Relaxed structures from a DFT study of an adlayer of RhCp on Rh(111)

They can include metastable forms and reference structures, such as a clean host or a free molecule. Learned potentials proposed many of the starting structures, and made any amorphous part.

A slab (C15H15Rh67), relaxed in rev-vdW-DF2 with the first 32 atoms held:
97
Lattice="10.7803 0 0 -5.3901 9.336 0 0 0 25" pbc="T T F"
Rh 0 1.556 6
Rh 2.695 1.556 6
Rh 5.39 1.556 6
Rh 8.085 1.556 6
Rh -1.347 3.89 6
Rh 1.347 3.89 6
Rh 4.043 3.89 6
Rh 6.738 3.89 6
Rh -2.695 6.224 6
Rh 0 6.224 6
Rh 2.695 6.224 6
Rh 5.39 6.224 6
Rh -4.043 8.558 6
Rh -1.348 8.558 6
Rh 1.348 8.558 6
Rh 4.043 8.558 6
Rh 1.347 0.778 8.2
Rh 4.043 0.778 8.2
Rh 6.738 0.778 8.2
Rh 9.433 0.778 8.2
Rh 0 3.112 8.2
Rh 2.695 3.112 8.2
Rh 5.39 3.112 8.2
Rh 8.085 3.112 8.2
Rh -1.347 5.446 8.2
Rh 1.347 5.446 8.2
Rh 4.043 5.446 8.2
Rh 6.738 5.446 8.2
Rh -2.695 7.78 8.2
Rh 0 7.78 8.2
Rh 2.695 7.78 8.2
Rh 5.39 7.78 8.2
Rh 2.702 0.009 10.386
Rh 10.769 0.005 10.368
Rh -1.35 2.343 10.373
Rh 4.037 2.333 10.368
Rh 6.726 2.341 10.361
Rh 1.348 2.355 10.378
Rh 0.007 4.677 10.382
Rh 2.676 4.658 10.377
Rh 5.379 4.659 10.375
Rh 8.082 4.67 10.374
Rh -4.043 7.003 10.374
Rh -1.343 7.006 10.385
Rh 1.347 6.992 10.368
Rh 4.032 7.001 10.359
Rh -0.007 9.331 10.377
Rh 2.681 9.331 10.369
Rh 5.466 1.516 12.546
Rh -0.008 1.55 12.534
Rh 8.087 1.56 12.521
Rh -1.371 3.893 12.525
Rh 6.724 3.892 12.534
Rh -2.718 6.24 12.543
Rh 2.726 6.182 12.541
Rh 5.385 6.222 12.539
Rh -4.058 8.565 12.543
Rh 4.049 8.558 12.526
Rh 2.635 1.544 12.57
Rh 1.318 3.908 12.645
Rh 4.033 3.925 12.561
Rh -0.038 6.278 12.639
Rh 1.338 8.544 12.554
Rh -1.377 8.575 12.557
Rh 4.121 2.278 14.518
Rh -0.221 4.775 14.701
Rh 1.544 6.877 14.67
H 8.037 3.101 14.905
H 4.029 8.551 14.937
H 7.021 0.424 15.291
C -2.003 3.625 15.512
C 3.188 8.157 15.517
H -2.869 5.695 15.673
C 1.929 8.809 15.727
H -0.466 2.04 15.877
H 2.57 4.237 15.938
C -2.082 4.991 15.939
C -0.802 3.061 16.043
H 1.747 1.67 16.08
C 2.764 2.022 16.229
C 3.201 3.383 16.175
H 3.97 6.186 16.237
C 3.164 6.913 16.215
H 5.274 4.264 16.346
C 3.91 1.191 16.448
C 4.626 3.39 16.357
H 3.892 0.107 16.507
C 5.061 2.039 16.533
C 1.146 7.991 16.602
H 6.085 1.726 16.717
C -0.146 4.066 16.817
C -0.945 5.258 16.757
C 1.906 6.815 16.89
H 0.157 8.227 16.979
H -0.747 6.194 17.268
H 0.769 3.925 17.386
H 1.609 6.004 17.548

A slab (C15H15Rh67), relaxed in rev-vdW-DF2 with the first 32 atoms held:
97
Lattice="10.7803 0 0 -5.3901 9.336 0 0 0 25" pbc="T T F"
Rh 0 1.556 6
Rh 2.695 1.556 6
Rh 5.39 1.556 6
Rh 8.085 1.556 6
Rh -1.347 3.89 6
Rh 1.347 3.89 6
Rh 4.043 3.89 6
Rh 6.738 3.89 6
Rh -2.695 6.224 6
Rh 0 6.224 6
Rh 2.695 6.224 6
Rh 5.39 6.224 6
Rh -4.043 8.558 6
Rh -1.348 8.558 6
Rh 1.348 8.558 6
Rh 4.043 8.558 6
Rh 1.347 0.778 8.2
Rh 4.043 0.778 8.2
Rh 6.738 0.778 8.2
Rh 9.433 0.778 8.2
Rh 0 3.112 8.2
Rh 2.695 3.112 8.2
Rh 5.39 3.112 8.2
Rh 8.085 3.112 8.2
Rh -1.347 5.446 8.2
Rh 1.347 5.446 8.2
Rh 4.043 5.446 8.2
Rh 6.738 5.446 8.2
Rh -2.695 7.78 8.2
Rh 0 7.78 8.2
Rh 2.695 7.78 8.2
Rh 5.39 7.78 8.2
Rh 2.683 0.006 10.375
Rh 8.093 -0.001 10.383
Rh 10.774 0.003 10.395
Rh -1.345 2.34 10.366
Rh 1.332 2.337 10.381
Rh 4.031 2.338 10.379
Rh 6.745 2.33 10.376
Rh -2.692 4.663 10.362
Rh 0.009 4.659 10.375
Rh 2.695 4.668 10.389
Rh 5.384 4.664 10.374
Rh -4.049 7.018 10.363
Rh -1.347 7.002 10.366
Rh 1.352 7.01 10.362
Rh 4.037 7.004 10.367
Rh 0.002 9.334 10.361
Rh 2.682 1.549 12.546
Rh 5.381 1.553 12.526
Rh -1.337 3.946 12.526
Rh 4.044 3.893 12.549
Rh 6.73 3.883 12.537
Rh -2.691 6.242 12.531
Rh -0.005 6.235 12.54
Rh 5.463 6.178 12.539
Rh -4.04 8.551 12.548
Rh -1.352 8.557 12.531
Rh 1.323 8.569 12.536
Rh 8.07 1.538 12.567
Rh 1.33 3.901 12.617
Rh 2.623 6.187 12.568
Rh 4.03 8.553 12.566
Rh -0.059 1.517 12.655
Rh 4.093 6.835 14.521
Rh 1.261 2.288 14.69
Rh -1.484 2.65 14.664
H 4.033 1.104 14.91
H 6.612 4.005 14.895
C 3.219 1.52 15.503
C 7.415 3.554 15.49
H 3.673 3.715 15.508
H 6.762 1.415 15.675
H -1.978 5.288 15.842
H 4.877 9.259 15.815
C 7.482 2.19 15.931
C 3.052 2.896 15.86
C -2.229 4.245 16.021
H 2.277 8.526 16.026
H -3.389 9.039 15.988
C 2.151 0.773 16.099
C 4.52 8.27 16.097
C 3.137 7.883 16.195
H 6.409 7.059 16.343
C 5.323 7.113 16.356
C 3.095 6.484 16.474
H 2.19 5.889 16.564
C 4.446 6.009 16.58
C 1.895 2.997 16.692
C 1.342 1.678 16.844
C 8.62 2.05 16.778
C -1.493 3.315 16.82
H 4.759 4.993 16.808
H 1.521 3.906 17.153
H 8.913 1.148 17.307
H 0.479 1.407 17.444
H -0.609 3.552 17.401

A slab (C20H20Rh68), relaxed in rev-vdW-DF2 with the first 32 atoms held:
108
Lattice="10.7803 0 0 -5.3901 9.336 0 0 0 25" pbc="T T F"
Rh 0 1.556 6
Rh 2.695 1.556 6
Rh 5.39 1.556 6
Rh 8.085 1.556 6
Rh -1.347 3.89 6
Rh 1.347 3.89 6
Rh 4.043 3.89 6
Rh 6.738 3.89 6
Rh -2.695 6.224 6
Rh 0 6.224 6
Rh 2.695 6.224 6
Rh 5.39 6.224 6
Rh -4.043 8.558 6
Rh -1.348 8.558 6
Rh 1.348 8.558 6
Rh 4.043 8.558 6
Rh 1.347 0.778 8.2
Rh 4.043 0.778 8.2
Rh 6.738 0.778 8.2
Rh 9.433 0.778 8.2
Rh 0 3.112 8.2
Rh 2.695 3.112 8.2
Rh 5.39 3.112 8.2
Rh 8.085 3.112 8.2
Rh -1.347 5.446 8.2
Rh 1.347 5.446 8.2
Rh 4.043 5.446 8.2
Rh 6.738 5.446 8.2
Rh -2.695 7.78 8.2
Rh 0 7.78 8.2
Rh 2.695 7.78 8.2
Rh 5.39 7.78 8.2
Rh 0.003 -0.001 10.373
Rh 2.703 0.002 10.389
Rh -1.342 2.337 10.371
Rh 1.355 2.344 10.377
Rh 4.03 2.339 10.371
Rh 6.725 2.329 10.365
Rh -2.69 4.668 10.372
Rh 0.009 4.67 10.39
Rh 2.686 4.665 10.392
Rh 5.382 4.66 10.357
Rh -4.039 7.004 10.372
Rh -1.34 7.011 10.38
Rh 1.334 7.008 10.37
Rh 4.027 6.995 10.364
Rh -0.011 9.334 10.393
Rh 2.685 9.327 10.359
Rh -0.011 1.544 12.536
Rh 8.074 1.549 12.512
Rh -1.371 3.886 12.527
Rh 6.736 3.901 12.51
Rh -2.705 6.216 12.538
Rh 5.373 6.217 12.512
Rh -4.064 8.551 12.525
Rh 4.04 8.566 12.517
Rh 5.372 1.569 12.557
Rh 1.352 3.882 12.606
Rh 4.027 3.924 12.571
Rh 2.677 6.229 12.553
Rh -1.345 8.55 12.61
Rh 1.327 8.595 12.567
Rh 2.698 1.507 12.653
Rh 0.007 6.177 12.659
Rh 1.292 2.311 14.693
Rh 3.989 2.468 14.701
Rh -1.373 6.977 14.706
Rh 1.338 7.157 14.692
H 6.95 2.124 14.869
H 9.139 2.556 14.902
H 6.492 6.314 14.861
H 4.245 7.716 14.897
C 6.078 2.262 15.507
C -0.769 2.431 15.544
H 3.378 5.228 15.464
C -3.439 6.562 15.5
C 3.387 7.479 15.531
H -3.476 8.809 15.481
H 10.234 0.197 15.686
H 5.912 4.494 15.7
H 5.367 0.158 15.785
C 2.944 6.149 15.847
H -0.105 4.539 15.862
C -3.036 7.886 15.854
C -0.192 1.184 15.954
C 5.248 1.212 16.027
C 5.543 3.507 15.952
H -2.569 4.555 16.032
H 7.941 0.152 16.102
C 0.031 3.484 16.081
C -2.535 5.637 16.119
C 2.502 8.404 16.162
C 1.824 6.262 16.723
C -1.901 7.775 16.717
C 0.923 1.466 16.791
C 4.241 1.812 16.838
C 4.414 3.232 16.778
C 1.074 2.885 16.856
C -1.6 6.386 16.886
C 1.537 7.65 16.896
H 1.286 5.445 17.188
H -1.381 8.594 17.2
H 1.522 0.722 17.305
H 3.832 3.981 17.305
H 3.484 1.296 17.417
H 1.831 3.41 17.427
H -0.822 5.973 17.52
H 0.753 8.069 17.52

A slab (C20H20Rh68), relaxed in rev-vdW-DF2 with the first 32 atoms held:
108
Lattice="10.7803 0 0 -5.3901 9.336 0 0 0 25" pbc="T T F"
Rh 0 1.556 6
Rh 2.695 1.556 6
Rh 5.39 1.556 6
Rh 8.085 1.556 6
Rh -1.347 3.89 6
Rh 1.347 3.89 6
Rh 4.043 3.89 6
Rh 6.738 3.89 6
Rh -2.695 6.224 6
Rh 0 6.224 6
Rh 2.695 6.224 6
Rh 5.39 6.224 6
Rh -4.043 8.558 6
Rh -1.348 8.558 6
Rh 1.348 8.558 6
Rh 4.043 8.558 6
Rh 1.347 0.778 8.2
Rh 4.043 0.778 8.2
Rh 6.738 0.778 8.2
Rh 9.433 0.778 8.2
Rh 0 3.112 8.2
Rh 2.695 3.112 8.2
Rh 5.39 3.112 8.2
Rh 8.085 3.112 8.2
Rh -1.347 5.446 8.2
Rh 1.347 5.446 8.2
Rh 4.043 5.446 8.2
Rh 6.738 5.446 8.2
Rh -2.695 7.78 8.2
Rh 0 7.78 8.2
Rh 2.695 7.78 8.2
Rh 5.39 7.78 8.2
Rh 5.382 0.001 10.374
Rh 8.076 0.001 10.368
Rh 10.774 0.005 10.363
Rh 1.362 2.333 10.372
Rh 4.042 2.342 10.397
Rh 6.72 2.332 10.378
Rh 9.425 2.331 10.364
Rh 0.009 4.661 10.36
Rh 2.687 4.671 10.372
Rh 5.381 4.669 10.371
Rh 8.079 4.67 10.363
Rh -1.334 7 10.372
Rh 1.346 7.011 10.397
Rh 4.025 7.001 10.378
Rh 6.73 6.999 10.364
Rh -2.687 9.328 10.362
Rh -0.015 1.558 12.524
Rh 8.091 1.569 12.536
Rh -1.342 3.912 12.505
Rh 1.355 3.913 12.541
Rh 6.728 3.902 12.532
Rh -2.713 6.225 12.519
Rh 5.395 6.235 12.538
Rh -4.044 8.581 12.505
Rh -1.342 8.577 12.544
Rh 4.03 8.571 12.532
Rh 2.685 1.555 12.579
Rh 5.386 1.589 12.625
Rh -0.015 6.223 12.581
Rh 2.689 6.257 12.624
Rh 4.019 3.937 12.653
Rh 1.327 8.606 12.651
Rh 2.686 3 14.701
Rh 5.393 3.195 14.717
Rh 0.021 7.684 14.709
Rh 2.717 7.859 14.713
H -0.236 2.519 14.906
H 8.32 3.78 14.88
H 5.664 7.711 14.894
H -2.945 7.917 14.879
H 7.435 1.306 15.505
C 0.628 2.734 15.538
C 7.464 3.554 15.518
H 0.706 4.985 15.47
C -2.068 7.826 15.52
C 4.792 7.798 15.542
H 9.885 0.686 15.715
H 3.96 0.627 15.755
H -1.819 5.606 15.761
H 4.199 5.662 15.837
C 7.02 2.243 15.872
C 1.112 4.05 15.852
H 6.645 5.586 16.035
C -1.486 6.611 15.989
C -1.274 8.917 16.012
C 4.176 9.018 15.972
H 1.409 0.701 16.104
C 6.581 4.506 16.126
C 4.03 6.71 16.069
C 1.488 1.783 16.168
C 5.885 2.389 16.732
C 2.231 3.903 16.727
C -0.369 6.945 16.809
C -0.245 8.369 16.836
C 3.079 8.687 16.815
C 2.473 2.506 16.903
C 5.623 3.785 16.894
C 2.977 7.263 16.864
H 5.337 1.586 17.211
H 2.795 4.704 17.186
H 7.852 0.066 17.346
H 0.24 6.228 17.351
H 2.244 6.706 17.436
H 0.495 8.924 17.399
H 3.243 2.064 17.527
H 4.855 4.223 17.524

A slab (C20H20Rh68), relaxed in rev-vdW-DF2 with the first 32 atoms held:
108
Lattice="10.7803 0 0 -5.3901 9.336 0 0 0 25" pbc="T T F"
Rh 0 1.556 6
Rh 2.695 1.556 6
Rh 5.39 1.556 6
Rh 8.085 1.556 6
Rh -1.347 3.89 6
Rh 1.347 3.89 6
Rh 4.043 3.89 6
Rh 6.738 3.89 6
Rh -2.695 6.224 6
Rh 0 6.224 6
Rh 2.695 6.224 6
Rh 5.39 6.224 6
Rh -4.043 8.558 6
Rh -1.348 8.558 6
Rh 1.348 8.558 6
Rh 4.043 8.558 6
Rh 1.347 0.778 8.2
Rh 4.043 0.778 8.2
Rh 6.738 0.778 8.2
Rh 9.433 0.778 8.2
Rh 0 3.112 8.2
Rh 2.695 3.112 8.2
Rh 5.39 3.112 8.2
Rh 8.085 3.112 8.2
Rh -1.347 5.446 8.2
Rh 1.347 5.446 8.2
Rh 4.043 5.446 8.2
Rh 6.738 5.446 8.2
Rh -2.695 7.78 8.2
Rh 0 7.78 8.2
Rh 2.695 7.78 8.2
Rh 5.39 7.78 8.2
Rh 5.382 0.001 10.372
Rh 8.076 0 10.372
Rh 10.774 0.001 10.364
Rh 1.361 2.331 10.371
Rh 4.041 2.341 10.396
Rh 6.72 2.332 10.377
Rh 9.425 2.33 10.364
Rh 0.008 4.658 10.361
Rh 2.686 4.667 10.374
Rh 5.381 4.668 10.37
Rh 8.078 4.672 10.363
Rh -1.333 7 10.371
Rh 1.346 7.009 10.396
Rh 4.025 6.999 10.378
Rh 6.729 6.997 10.364
Rh -2.687 9.327 10.36
Rh -0.019 1.555 12.519
Rh 8.089 1.566 12.538
Rh -1.35 3.911 12.505
Rh 1.353 3.906 12.545
Rh 6.723 3.901 12.535
Rh -2.711 6.224 12.524
Rh 5.395 6.235 12.536
Rh -4.038 8.578 12.506
Rh -1.34 8.578 12.542
Rh 4.031 8.567 12.535
Rh 2.68 1.551 12.578
Rh 5.384 1.585 12.62
Rh -0.01 6.219 12.576
Rh 2.691 6.253 12.622
Rh 4.021 3.935 12.655
Rh 1.323 8.602 12.657
Rh 2.711 2.998 14.709
Rh 5.409 3.169 14.714
Rh -0.015 7.65 14.701
Rh 2.696 7.843 14.717
H 8.351 2.993 14.903
H -0.256 3.231 14.874
H -2.934 7.142 14.894
H 5.621 8.416 14.893
H 3.377 0.277 15.47
C 0.62 3.135 15.515
C 7.478 3.086 15.55
H 4.729 5.943 15.506
C -2.073 7.362 15.529
C 4.764 8.191 15.528
H 0.865 0.913 15.74
H 7.199 5.312 15.729
H 6.867 0.955 15.838
H 1.259 5.269 15.765
C 4.315 6.879 15.875
C -1.601 8.68 15.851
C 1.199 1.916 15.977
C 1.414 4.222 16.017
C 6.871 4.311 15.981
H 9.337 0.887 16.054
C 6.707 2.004 16.072
H -1.277 5.334 16.088
C 3.881 9.142 16.139
C -1.207 6.416 16.157
C 3.177 7.023 16.731
C -0.486 8.539 16.73
C 2.314 2.244 16.802
C 2.44 3.667 16.839
C 5.769 3.986 16.82
C 5.655 2.563 16.865
C -0.232 7.145 16.901
C 2.917 8.419 16.898
H 5.46 0.007 17.196
H 2.627 6.219 17.203
H 2.921 1.522 17.34
H 4.916 2.011 17.433
H 3.18 4.217 17.408
H 5.155 4.705 17.351
H 0.539 6.706 17.527
H 2.147 8.855 17.526

A slab (C20H20Rh68), relaxed in rev-vdW-DF2 with the first 32 atoms held:
108
Lattice="10.7803 0 0 -5.3901 9.336 0 0 0 25" pbc="T T F"
Rh 0 1.556 6
Rh 2.695 1.556 6
Rh 5.39 1.556 6
Rh 8.085 1.556 6
Rh -1.347 3.89 6
Rh 1.347 3.89 6
Rh 4.043 3.89 6
Rh 6.738 3.89 6
Rh -2.695 6.224 6
Rh 0 6.224 6
Rh 2.695 6.224 6
Rh 5.39 6.224 6
Rh -4.043 8.558 6
Rh -1.348 8.558 6
Rh 1.348 8.558 6
Rh 4.043 8.558 6
Rh 1.347 0.778 8.2
Rh 4.043 0.778 8.2
Rh 6.738 0.778 8.2
Rh 9.433 0.778 8.2
Rh 0 3.112 8.2
Rh 2.695 3.112 8.2
Rh 5.39 3.112 8.2
Rh 8.085 3.112 8.2
Rh -1.347 5.446 8.2
Rh 1.347 5.446 8.2
Rh 4.043 5.446 8.2
Rh 6.738 5.446 8.2
Rh -2.695 7.78 8.2
Rh 0 7.78 8.2
Rh 2.695 7.78 8.2
Rh 5.39 7.78 8.2
Rh -0.001 0.011 10.352
Rh 2.699 0.013 10.37
Rh 5.395 0.014 10.389
Rh 8.073 0.008 10.362
Rh 1.344 2.334 10.37
Rh 4.042 2.334 10.413
Rh 6.729 2.321 10.394
Rh 9.421 2.32 10.381
Rh 0.001 4.667 10.367
Rh 2.694 4.673 10.371
Rh 5.38 4.653 10.38
Rh 8.068 4.657 10.37
Rh -1.346 7.019 10.366
Rh 1.354 7.019 10.38
Rh 4.034 6.999 10.353
Rh 6.73 7.005 10.358
Rh -0.003 1.551 12.542
Rh -1.35 3.891 12.509
Rh 1.337 3.899 12.526
Rh -2.691 6.224 12.5
Rh -0.009 6.232 12.511
Rh 2.696 6.231 12.542
Rh 5.394 6.221 12.523
Rh 4.102 8.529 12.47
Rh -4.04 8.556 12.524
Rh -1.345 8.574 12.537
Rh 2.664 1.557 12.637
Rh 8.091 1.552 12.623
Rh 4.01 3.913 12.648
Rh 6.727 3.873 12.554
Rh 1.35 8.558 12.606
Rh 5.386 1.558 12.698
Rh 2.994 9.101 14.604
H 8.136 4.341 14.716
Rh 3.943 0.762 14.805
Rh 2.579 3.098 14.787
Rh 5.282 3.213 14.815
H 0.465 5.293 14.936
H -2.339 7.158 14.897
H -0.387 2.744 15.108
H 0.304 7.723 15.055
H 5.701 8.529 15.166
H 6.152 6.067 15.318
H 3.932 6.496 15.278
C 7.286 4.134 15.37
C 0.936 4.509 15.528
C -1.891 7.947 15.502
C 0.473 3.158 15.635
C -0.49 8.224 15.605
C 6.254 5.063 15.724
C 4.762 8.54 15.718
C 3.814 7.46 15.77
H 7.67 2.034 16.009
C 7.071 2.933 16.11
C 9.595 0.304 16.445
C 2.089 4.643 16.354
C -2.583 8.846 16.36
C 1.337 2.471 16.54
H 2.667 5.539 16.509
C 2.683 7.914 16.527
H -3.652 8.848 16.537
C -0.323 9.291 16.533
H 10.04 1.274 16.613
C 5.429 4.452 16.709
H 6.011 0.397 16.811
H 1.787 7.346 16.761
H 1.247 1.442 16.857
C 5.926 3.131 16.945
C 3.774 0.347 16.994
C 2.338 3.388 16.98
C 2.947 9.236 16.969
H 4.596 4.927 17.215
H 7.723 0.498 17.637
H 3.563 1.106 17.74
H 5.527 2.425 17.668
H 3.125 3.184 17.698
